Relaxed surfaces of Ir2MgRhO8 (Immm)

Miller indices refer to the conventional cell with roughly a = 6.3 Å, b = 6.4 Å, c = 12.5 Å. A slab's termination, or an adsorbate's site, needn't be the most stable one. Unless it was free, the lattice is the bulk crystal's, which may come from another functional.

A (010) slab (16 Ir, 8 Mg, 64 O and 8 Rh atoms), relaxed in r2SCAN:
96
Lattice="6.3273 0 0 0 12.4575 0 0 0 26.4601" pbc="T T F"
O 0 4.663 7.117
O 0 7.795 7.117
O 0 1.557 7.152
O 0 10.9 7.152
Ir 0 0 8.327
O 1.87 0 8.325
O 4.457 0 8.325
O 1.922 3.125 8.314
O 4.406 3.125 8.314
Ir 0 3.151 8.307
Ir 0 6.229 8.285
Ir 0 9.306 8.307
O 1.922 9.333 8.314
O 4.406 9.333 8.314
O 1.926 6.229 8.397
O 4.401 6.229 8.397
Mg 3.164 1.521 8.481
Rh 3.164 4.637 8.526
Rh 3.164 7.82 8.526
Mg 3.164 10.937 8.481
O 0 4.687 9.508
O 0 7.77 9.508
O 0 1.581 9.568
O 0 10.876 9.568
O 3.164 1.545 10.46
O 3.164 4.66 10.455
O 3.164 7.798 10.455
O 3.164 10.913 10.46
Mg 0 4.7 11.533
Mg 0 7.758 11.533
O 1.252 0 11.595
O 5.075 0 11.595
Rh 0 1.576 11.564
O 1.271 3.092 11.598
O 5.056 3.092 11.598
O 1.315 6.229 11.61
O 5.012 6.229 11.61
O 1.271 9.365 11.598
O 5.056 9.365 11.598
Rh 0 10.881 11.564
Ir 3.164 0 11.671
Ir 3.164 3.048 11.668
Ir 3.164 6.229 11.674
Ir 3.164 9.409 11.668
O 3.164 1.551 12.873
O 3.164 4.66 12.891
O 3.164 7.797 12.891
O 3.164 10.907 12.873
O 0 1.569 13.57
O 0 4.678 13.587
O 0 7.78 13.587
O 0 10.889 13.57
Ir 0 0 14.786
O 1.848 0 14.85
O 4.479 0 14.85
Ir 0 3.181 14.793
Ir 0 6.229 14.788
Ir 0 9.277 14.793
Mg 3.164 1.529 14.927
O 1.893 3.137 14.862
O 4.435 3.137 14.862
Rh 3.164 4.652 14.896
O 1.911 6.229 14.865
O 4.416 6.229 14.865
Rh 3.164 7.805 14.896
O 1.893 9.321 14.862
O 4.435 9.321 14.862
Mg 3.164 10.929 14.927
O 0 1.569 16.005
O 0 4.684 16
O 0 7.773 16
O 0 10.889 16.005
O 3.164 4.648 16.892
O 3.164 7.81 16.892
O 3.164 1.541 16.952
O 3.164 10.916 16.952
Rh 0 1.592 17.935
Rh 0 10.866 17.935
Mg 0 4.708 17.979
Mg 0 7.75 17.979
O 1.237 0 18.063
O 5.09 0 18.063
O 1.242 3.104 18.146
O 5.085 3.104 18.146
O 1.294 6.229 18.135
Ir 3.164 6.229 18.133
O 5.034 6.229 18.135
O 1.242 9.354 18.146
O 5.085 9.354 18.146
Ir 3.164 0 18.175
Ir 3.164 3.078 18.153
Ir 3.164 9.38 18.153
O 3.164 1.566 19.343
O 3.164 4.671 19.308
O 3.164 7.786 19.308
O 3.164 10.891 19.343
